Relaxed structures from a DFT study of Be on B's site next to C on N's site in BN (F-43m)

They can include metastable forms, forms that only their symmetry keeps from distorting, and reference structures, such as a clean host or a free molecule. Many lattices were held, and may come from another functional. Learned potentials proposed many of the starting structures, and made any amorphous part.

A supercell with the defect (47 B, 1 Be, 1 C and 47 N atoms), relaxed in r2SCAN:
96
Lattice="7.2196 -3.6098 3.6098 7.2196 -1.8049 -5.4147 0 9.0245 -1.8049" pbc="T T T"
B 7.219 7.21 -7.214
N 6.318 6.314 -6.317
B 7.217 1.804 -5.409
B 9.018 3.6 -5.404
B 7.225 5.41 -5.42
B 5.413 7.218 -5.415
N 8.116 -0.901 -4.512
N 6.317 0.901 -4.51
N 9.926 0.885 -4.498
N 8.113 2.702 -4.5
N 11.732 2.685 -4.495
N 6.33 4.509 -4.526
N 9.911 4.514 -4.495
N 4.512 6.317 -4.516
B 10.785 -3.592 -3.592
B 9.019 -1.802 -3.609
B 7.218 -0.001 -3.608
B 10.827 -0.006 -3.603
B 5.414 1.804 -3.61
B 9.022 1.8 -3.605
B 12.633 1.795 -3.603
B 3.629 3.603 -3.618
B 7.216 3.605 -3.609
B 10.827 3.609 -3.609
B 5.424 5.402 -3.622
B 9.015 5.415 -3.604
B 3.598 7.233 -3.624
N 8.124 -2.706 -2.711
N 11.738 -2.688 -2.688
N 6.318 -0.901 -2.711
N 9.926 -0.903 -2.702
N 13.541 -0.903 -2.707
N 4.513 0.907 -2.713
N 8.125 0.897 -2.705
N 11.734 0.896 -2.702
N 2.712 2.71 -2.703
N 6.326 2.693 -2.709
N 9.927 2.706 -2.707
N 4.578 4.472 -2.748
N 8.116 4.513 -2.705
N 6.331 6.319 -2.727
N 2.677 6.388 -2.742
Be 3.478 5.273 -1.947
B 12.63 -3.605 -1.796
B 7.223 -1.806 -1.814
B 10.822 -1.797 -1.798
B 5.412 0.007 -1.815
B 9.026 0.002 -1.803
B 12.637 -0.001 -1.805
B 3.611 1.806 -1.803
B 7.221 1.802 -1.81
B 10.831 1.807 -1.804
B 1.8 3.602 -1.793
B 5.421 3.598 -1.818
B 9.021 3.614 -1.809
B 7.214 5.415 -1.806
B 1.8 7.23 -1.816
N 11.732 -4.511 -0.904
N 9.924 -2.701 -0.901
N 4.514 -0.885 -0.923
N 8.125 -0.899 -0.902
N 11.734 -0.91 -0.91
N 2.707 0.903 -0.903
N 6.321 0.903 -0.904
N 9.933 0.905 -0.899
N 0.899 2.701 -0.898
N 4.512 2.703 -0.901
N 8.121 2.706 -0.911
N 6.328 4.493 -0.903
N 9.924 4.527 -0.917
N 0.908 6.316 -0.906
N 2.677 4.477 -0.831
C 4.658 6.467 -0.753
B 5.418 -1.797 -0.062
B 10.824 -3.603 -0.004
B 9.023 -1.8 0.002
B 3.609 0.001 0
B 7.226 0.008 -0.012
B 1.804 1.799 0.006
B 5.414 1.805 0
B 9.021 1.818 -0.012
B 3.598 3.596 0.013
B 7.221 3.605 -0.004
B 5.415 5.352 0.006
N 8.118 -2.703 0.902
N 2.693 -0.886 0.904
N 6.328 -0.891 0.915
N 4.514 0.9 0.905
N 8.128 0.904 0.907
N 6.32 2.703 0.904
N 8.111 4.523 0.901
B 9.02 -3.605 1.802
B 7.221 -1.806 1.805
B 5.414 0.009 1.809
B 7.224 1.808 1.806
N 6.321 -2.694 2.716

A supercell with the defect (47 B, 1 Be, 1 C and 47 N atoms), relaxed in HSE06:
96
Lattice="7.2196 -3.6098 3.6098 7.2196 -1.8049 -5.4147 0 9.0245 -1.8049" pbc="T T T"
B 7.22 7.212 -7.214
N 6.318 6.314 -6.317
B 7.217 1.804 -5.409
B 9.016 3.6 -5.403
B 7.225 5.41 -5.42
B 5.413 7.218 -5.415
N 8.116 -0.901 -4.512
N 6.317 0.901 -4.511
N 9.926 0.885 -4.498
N 8.112 2.703 -4.5
N 11.732 2.685 -4.495
N 6.331 4.51 -4.526
N 9.911 4.514 -4.495
N 4.513 6.318 -4.516
B 10.78 -3.586 -3.586
B 9.018 -1.8 -3.609
B 7.218 0 -3.608
B 10.827 -0.006 -3.603
B 5.415 1.804 -3.611
B 9.022 1.8 -3.605
B 12.633 1.794 -3.602
B 3.628 3.601 -3.62
B 7.216 3.605 -3.608
B 10.827 3.609 -3.608
B 5.424 5.403 -3.623
B 9.015 5.416 -3.604
B 3.599 7.234 -3.625
N 8.124 -2.706 -2.711
N 11.737 -2.69 -2.69
N 6.318 -0.901 -2.711
N 9.926 -0.903 -2.702
N 13.541 -0.903 -2.707
N 4.513 0.907 -2.713
N 8.125 0.897 -2.705
N 11.734 0.896 -2.702
N 2.711 2.71 -2.704
N 6.325 2.693 -2.709
N 9.927 2.706 -2.707
N 4.58 4.47 -2.75
N 8.116 4.513 -2.705
N 6.331 6.319 -2.727
N 2.675 6.389 -2.745
Be 3.46 5.256 -1.963
B 12.631 -3.605 -1.795
B 7.224 -1.805 -1.814
B 10.822 -1.797 -1.798
B 5.413 0.008 -1.815
B 9.026 0.002 -1.803
B 12.638 -0.001 -1.805
B 3.61 1.806 -1.803
B 7.221 1.802 -1.81
B 10.831 1.806 -1.804
B 1.798 3.6 -1.791
B 5.422 3.597 -1.817
B 9.022 3.614 -1.809
B 7.215 5.415 -1.806
B 1.799 7.231 -1.815
N 11.731 -4.511 -0.904
N 9.924 -2.702 -0.902
N 4.514 -0.886 -0.923
N 8.125 -0.899 -0.903
N 11.734 -0.91 -0.91
N 2.707 0.903 -0.903
N 6.32 0.903 -0.904
N 9.933 0.905 -0.9
N 0.897 2.699 -0.898
N 4.512 2.703 -0.901
N 8.12 2.706 -0.912
N 6.328 4.493 -0.903
N 9.924 4.527 -0.917
N 0.908 6.316 -0.906
N 2.674 4.474 -0.83
C 4.671 6.478 -0.741
B 5.427 -1.789 -0.063
B 10.824 -3.603 -0.005
B 9.023 -1.801 0.002
B 3.609 0.002 -0.001
B 7.227 0.009 -0.01
B 1.804 1.8 0.006
B 5.414 1.805 0
B 9.019 1.819 -0.013
B 3.598 3.595 0.014
B 7.221 3.604 -0.003
B 5.423 5.35 0.014
N 8.119 -2.703 0.902
N 2.693 -0.886 0.904
N 6.328 -0.891 0.913
N 4.514 0.9 0.904
N 8.128 0.905 0.906
N 6.32 2.703 0.904
N 8.111 4.523 0.901
B 9.02 -3.605 1.802
B 7.222 -1.805 1.806
B 5.415 0.01 1.809
B 7.224 1.807 1.806
N 6.32 -2.695 2.715

A supercell with the defect (47 B, 1 Be, 1 C and 47 N atoms), relaxed in PBEsol:
96
Lattice="7.2196 -3.6098 3.6098 7.2196 -1.8049 -5.4147 0 9.0245 -1.8049" pbc="T T T"
B 7.218 7.21 -7.215
N 6.318 6.314 -6.317
B 7.217 1.804 -5.41
B 9.016 3.601 -5.402
B 7.226 5.41 -5.42
B 5.413 7.219 -5.416
N 8.115 -0.901 -4.513
N 6.317 0.901 -4.511
N 9.925 0.884 -4.497
N 8.112 2.702 -4.5
N 11.732 2.684 -4.493
N 6.331 4.509 -4.527
N 9.91 4.514 -4.493
N 4.512 6.318 -4.516
B 10.784 -3.593 -3.592
B 9.018 -1.801 -3.61
B 7.218 0 -3.609
B 10.828 -0.007 -3.602
B 5.414 1.805 -3.611
B 9.022 1.8 -3.606
B 12.633 1.794 -3.602
B 3.628 3.604 -3.617
B 7.215 3.606 -3.608
B 10.827 3.609 -3.609
B 5.425 5.403 -3.624
B 9.014 5.416 -3.603
B 3.599 7.235 -3.626
N 8.124 -2.706 -2.711
N 11.737 -2.689 -2.689
N 6.318 -0.901 -2.711
N 9.925 -0.903 -2.702
N 13.541 -0.904 -2.707
N 4.513 0.908 -2.713
N 8.125 0.897 -2.705
N 11.734 0.895 -2.702
N 2.713 2.711 -2.703
N 6.326 2.692 -2.708
N 9.926 2.706 -2.707
N 4.581 4.471 -2.749
N 8.116 4.513 -2.705
N 6.332 6.319 -2.728
N 2.677 6.391 -2.743
Be 3.498 5.291 -1.929
B 12.629 -3.606 -1.799
B 7.224 -1.806 -1.814
B 10.822 -1.797 -1.798
B 5.413 0.008 -1.816
B 9.027 0.002 -1.803
B 12.637 -0.002 -1.805
B 3.611 1.807 -1.803
B 7.222 1.802 -1.81
B 10.832 1.806 -1.804
B 1.802 3.603 -1.795
B 5.422 3.597 -1.817
B 9.021 3.614 -1.809
B 7.213 5.415 -1.806
B 1.8 7.231 -1.815
N 11.731 -4.511 -0.905
N 9.923 -2.701 -0.901
N 4.514 -0.884 -0.925
N 8.125 -0.899 -0.902
N 11.734 -0.91 -0.91
N 2.706 0.903 -0.903
N 6.321 0.903 -0.904
N 9.934 0.905 -0.898
N 0.899 2.701 -0.898
N 4.512 2.703 -0.901
N 8.122 2.705 -0.91
N 6.329 4.492 -0.903
N 9.924 4.527 -0.918
N 0.908 6.316 -0.906
N 2.677 4.476 -0.826
C 4.648 6.459 -0.76
B 5.416 -1.799 -0.064
B 10.825 -3.602 -0.005
B 9.023 -1.8 0.002
B 3.608 0.001 -0.001
B 7.226 0.008 -0.012
B 1.803 1.799 0.005
B 5.414 1.805 0
B 9.024 1.816 -0.01
B 3.599 3.594 0.015
B 7.222 3.604 -0.003
B 5.413 5.35 0.005
N 8.118 -2.703 0.902
N 2.692 -0.884 0.904
N 6.326 -0.892 0.914
N 4.514 0.899 0.904
N 8.129 0.904 0.907
N 6.321 2.702 0.904
N 8.11 4.524 0.901
B 9.02 -3.605 1.802
B 7.218 -1.807 1.803
B 5.413 0.006 1.808
B 7.224 1.807 1.806
N 6.32 -2.694 2.715

A supercell with the defect (47 B, 1 Be, 1 C and 47 N atoms), relaxed in RPBE:
96
Lattice="7.2196 -3.6098 3.6098 7.2196 -1.8049 -5.4147 0 9.0245 -1.8049" pbc="T T T"
B 7.218 7.21 -7.215
N 6.318 6.314 -6.317
B 7.217 1.804 -5.41
B 9.017 3.601 -5.403
B 7.226 5.41 -5.42
B 5.413 7.219 -5.415
N 8.115 -0.901 -4.513
N 6.317 0.901 -4.511
N 9.925 0.885 -4.497
N 8.112 2.702 -4.5
N 11.732 2.685 -4.494
N 6.331 4.509 -4.526
N 9.91 4.514 -4.494
N 4.512 6.317 -4.516
B 10.784 -3.594 -3.594
B 9.018 -1.801 -3.609
B 7.218 0 -3.609
B 10.828 -0.006 -3.602
B 5.414 1.805 -3.611
B 9.022 1.8 -3.606
B 12.633 1.794 -3.602
B 3.628 3.605 -3.616
B 7.216 3.606 -3.608
B 10.827 3.609 -3.609
B 5.424 5.403 -3.623
B 9.015 5.416 -3.604
B 3.599 7.234 -3.625
N 8.124 -2.706 -2.711
N 11.737 -2.689 -2.689
N 6.318 -0.901 -2.711
N 9.925 -0.903 -2.702
N 13.541 -0.904 -2.707
N 4.513 0.908 -2.713
N 8.125 0.897 -2.704
N 11.734 0.895 -2.702
N 2.712 2.711 -2.703
N 6.326 2.692 -2.708
N 9.926 2.706 -2.707
N 4.58 4.472 -2.747
N 8.116 4.513 -2.705
N 6.331 6.319 -2.728
N 2.678 6.39 -2.741
Be 3.496 5.29 -1.93
B 12.629 -3.606 -1.799
B 7.223 -1.806 -1.814
B 10.822 -1.797 -1.798
B 5.413 0.008 -1.815
B 9.027 0.002 -1.803
B 12.637 -0.002 -1.805
B 3.611 1.807 -1.803
B 7.222 1.802 -1.81
B 10.832 1.806 -1.804
B 1.803 3.604 -1.795
B 5.422 3.597 -1.817
B 9.022 3.614 -1.809
B 7.213 5.415 -1.806
B 1.8 7.231 -1.815
N 11.731 -4.511 -0.905
N 9.923 -2.701 -0.901
N 4.514 -0.885 -0.924
N 8.125 -0.899 -0.902
N 11.734 -0.91 -0.909
N 2.706 0.903 -0.903
N 6.321 0.903 -0.904
N 9.934 0.905 -0.898
N 0.899 2.701 -0.898
N 4.512 2.703 -0.901
N 8.122 2.705 -0.91
N 6.329 4.493 -0.903
N 9.924 4.527 -0.918
N 0.908 6.316 -0.906
N 2.678 4.478 -0.828
C 4.647 6.457 -0.762
B 5.415 -1.8 -0.063
B 10.825 -3.602 -0.005
B 9.023 -1.8 0.002
B 3.609 0.001 -0.001
B 7.226 0.008 -0.012
B 1.804 1.799 0.005
B 5.414 1.805 0
B 9.024 1.817 -0.01
B 3.599 3.595 0.014
B 7.222 3.604 -0.003
B 5.412 5.351 0.004
N 8.118 -2.703 0.902
N 2.692 -0.885 0.904
N 6.326 -0.892 0.914
N 4.514 0.9 0.904
N 8.129 0.904 0.907
N 6.321 2.702 0.904
N 8.11 4.524 0.901
B 9.02 -3.605 1.802
B 7.219 -1.807 1.803
B 5.413 0.006 1.808
B 7.224 1.807 1.806
N 6.319 -2.695 2.714

A supercell with the defect (107 B, 1 Be, 1 C and 107 N atoms), relaxed in r2SCAN:
216
Lattice="0 10.8294 0 -10.8294 0 0 0 0 10.8294" pbc="T T T"
B -9.026 1.807 0
B -7.216 3.61 0.003
B -0.003 3.607 0.002
B -9.034 5.405 0.017
B -1.803 5.414 0
B 0 7.223 0.003
N -9.934 0.909 0.903
N -6.317 0.902 0.903
N -2.706 0.904 0.902
N -8.123 2.706 0.904
N -4.51 2.705 0.902
N -0.905 2.705 0.903
N -9.937 4.503 0.908
N -6.317 4.508 0.903
N -2.701 4.505 0.903
N -4.495 6.296 0.904
N -0.904 6.316 0.904
N -9.931 8.123 0.903
N -2.708 8.123 0.903
N -8.143 9.945 0.904
N -4.495 9.944 0.912
N -0.905 9.929 0.902
N -8.161 6.279 0.973
C -6.173 8.266 1.046
B -9.036 0.007 1.803
B -5.412 0.009 1.806
B -1.803 0.002 1.803
B -7.221 1.805 1.806
B -3.608 1.807 1.803
B -0.003 1.806 1.805
B -9.027 3.605 1.811
B -5.415 3.609 1.804
B -1.804 3.607 1.805
B -7.232 5.403 1.817
B -3.602 5.404 1.803
B -0.005 5.412 1.811
B -9.037 7.207 1.817
B -5.406 7.163 1.813
B -1.804 7.218 1.806
B -7.276 9.033 1.813
B -3.601 9.027 1.806
B -0.001 9.024 1.804
N -8.127 0.905 2.71
N -4.51 0.905 2.709
N -0.905 0.903 2.708
N -9.931 2.705 2.711
N -6.318 2.705 2.71
N -2.707 2.705 2.708
N -8.125 4.497 2.723
N -4.51 4.506 2.709
N -0.905 4.508 2.711
N -9.943 6.314 2.723
N -6.316 6.297 2.725
N -2.705 6.313 2.71
N -8.143 8.123 2.725
N -4.498 8.132 2.722
N -0.905 8.122 2.71
N -9.933 9.929 2.71
N -6.307 9.942 2.722
N -2.705 9.929 2.709
B -7.233 0.008 3.617
B -3.609 0.001 3.611
B -0.003 0 3.61
B -9.029 1.806 3.613
B -5.416 1.807 3.611
B -1.805 1.804 3.61
B -7.223 3.604 3.616
B -3.609 3.607 3.61
B -0.002 3.608 3.613
B -9.029 5.411 3.616
B -5.416 5.404 3.617
B -1.804 5.411 3.613
B -7.221 7.218 3.611
B -3.602 7.207 3.617
B -0.006 7.216 3.616
B -9.036 9.023 3.617
B -5.413 9.026 3.618
B -1.803 9.024 3.611
N -9.93 0.903 4.513
N -6.317 0.903 4.513
N -2.708 0.902 4.512
N -8.124 2.704 4.517
N -4.512 2.705 4.513
N -0.904 2.706 4.514
N -9.929 4.51 4.518
N -6.317 4.505 4.519
N -2.707 4.509 4.513
N -8.124 6.316 4.516
N -4.51 6.313 4.515
N -0.905 6.315 4.517
N -9.934 8.122 4.519
N -6.317 8.122 4.512
N -2.707 8.122 4.513
N -8.126 9.929 4.515
N -4.511 9.929 4.515
N -0.905 9.928 4.513
B -9.028 0.003 5.415
B -5.416 0.001 5.416
B -1.806 0 5.414
B -7.224 1.806 5.416
B -3.61 1.804 5.414
B -0.002 1.806 5.415
B -9.026 3.61 5.418
B -5.414 3.607 5.416
B -1.804 3.608 5.415
B -7.219 5.414 5.417
B -3.607 5.411 5.415
B 0 5.413 5.418
B -9.026 7.22 5.417
B -5.413 7.218 5.415
B -1.803 7.216 5.416
B -7.221 9.026 5.415
B -3.609 9.024 5.416
B -0.003 9.025 5.416
N -8.124 0.907 6.314
N -4.512 0.903 6.315
N -0.904 0.904 6.316
N -9.928 2.709 6.319
N -6.316 2.705 6.315
N -2.706 2.706 6.316
N -8.122 4.512 6.32
N -4.509 4.509 6.315
N -0.901 4.511 6.319
N -9.927 6.317 6.32
N -6.315 6.316 6.316
N -2.703 6.315 6.314
N -8.123 8.124 6.316
N -4.51 8.122 6.315
N -0.905 8.123 6.315
N -9.931 9.93 6.315
N -6.318 9.929 6.315
N -2.707 9.927 6.315
B -7.223 0.007 7.214
B -3.609 0 7.216
B -0.001 0.003 7.218
B -9.026 1.808 7.219
B -5.414 1.806 7.217
B -1.804 1.806 7.218
B -10.828 3.611 7.221
B -7.219 3.607 7.217
B -3.607 3.608 7.218
B -9.023 5.416 7.222
B -5.408 5.413 7.215
B -1.802 5.413 7.219
B -7.216 7.223 7.22
B -3.603 7.217 7.214
B -0.003 7.22 7.217
B -9.026 9.031 7.215
B -5.415 9.024 7.219
B -1.804 9.025 7.217
N -9.929 0.908 8.12
N -6.317 0.909 8.115
N -2.707 0.903 8.119
N -8.122 2.709 8.122
N -4.509 2.705 8.118
N -0.901 2.709 8.121
N -9.925 4.515 8.125
N -6.311 4.503 8.113
N -2.702 4.51 8.12
N -8.118 6.322 8.125
N -4.497 6.314 8.107
N -0.9 6.317 8.122
N -9.936 8.128 8.113
N -6.317 8.123 8.119
N -2.701 8.122 8.115
N -8.125 9.943 8.107
N -4.51 9.929 8.116
N -0.905 9.93 8.118
B -9.028 0.006 9.02
B -5.416 0.007 9.014
B -1.804 0.003 9.021
B -7.219 1.807 9.023
B -3.607 1.806 9.021
B 0 1.808 9.023
B -9.023 3.612 9.027
B -5.408 3.605 9.022
B -1.802 3.61 9.023
B -10.827 5.416 9.027
B -7.205 5.406 9.017
B -3.603 5.411 9.02
B -9.033 7.234 9.017
B -5.402 7.208 9.013
B -1.803 7.22 9.023
B -7.231 9.037 9.013
B -3.602 9.024 9.014
B -0.005 9.031 9.022
N -8.124 0.906 9.926
N -4.509 0.905 9.923
N -0.905 0.907 9.925
N -9.927 2.709 9.927
N -6.315 2.706 9.926
N -2.703 2.704 9.925
N -8.118 4.515 9.932
N -4.496 4.497 9.924
N -0.9 4.512 9.927
N -9.925 6.321 9.932
N -6.245 6.28 9.891
N -2.704 6.316 9.926
N -4.494 8.124 9.907
N -0.904 8.124 9.926
N -8.159 8.194 9.891
N -9.943 9.943 9.924
N -6.315 9.945 9.907
N -2.705 9.93 9.923
Be -7.358 7.082 10.694
B -7.221 0.002 10.828
B -3.601 0.009 10.818
B -0.006 0.007 10.826
B -5.413 1.806 10.828
B -1.803 1.807 10.827
B -3.603 3.604 10.826
B -5.402 5.402 10.817
B -3.608 7.218 10.828
B -9.037 9.038 10.817
B -5.403 9.036 10.777
B -1.804 9.027 10.828
